Computed properties of Ti4InP3 (P63/mmc)

Ti4InP3 was modelled from Ti4InN3 (P63/mmc; itself a constructed crystal) by replacing N by P.

Structure relaxed by r2SCAN in the program VASP. Relaxed separately: PBEsol (VASP) and the machine-learned potential MACE-MPA-0.

Computing times, on virtual CPUs of a shared Intel Xeon server
Method | k-points | One run
r2SCAN (VASP) | 11×11×1 | 3.9 min on 4 CPUs
PBEsol (VASP) | 11×11×1 | 3.6 min on 2 CPUs
MVS (VASP) | 11×11×1 | 15 min on 2 CPUs
SCAN (VASP) | 11×11×1 | 46 min on 2 CPUs
HSE06 (VASP) | 6×6×1 | 20 min on 16 CPUs
MACE-MPA-0 | n/a | under 1 s on 1 CPU
One run is the wall time to compute the 16-atom cell from scratch, at fixed geometry with those k-points, plus any analysis of its bands, orbitals and charges, which differs between methods.

The formation energy's elemental references include orthorhombic P. The density of states is a broadened average over interpolated bands, and can be 20% or more from the value at the Fermi level itself.

Hexagonal, P63/mmc (No. 194), with a = 3.473 Å, c = 25.824 Å
P 2a (0, 0, 0), 4f (2/3, 1/3, 0.1142)
Ti 4e (0, 0, 0.1644), 4f (1/3, 2/3, 0.0586)
In 2c (1/3, 2/3, 1/4)

Formation energy (eV/atom): r2SCAN gives −1.024, PBEsol gives −0.987, MACE-MPA-0 gives −0.914
Volume per atom (Å³): r2SCAN gives 16.86, PBEsol gives 16.35, MACE-MPA-0 gives 16.45
Bulk modulus (GPa): r2SCAN gives 119, PBEsol gives 122, MACE-MPA-0 gives 110
Density of states within 0.4 eV of E_F (states/eV per atom): r2SCAN gives 0.54, PBEsol gives 0.52
Shear modulus (GPa): r2SCAN gives 72, PBEsol gives 72, MACE-MPA-0 gives 63
Debye temperature from elasticity (K): r2SCAN gives 494, PBEsol gives 491, MACE-MPA-0 gives 460

It has no band gap in r2SCAN, and the states at the Fermi level are mainly Ti d.

At 0 K, MACE-MPA-0 finds no imaginary vibration in a supercell of 64 atoms.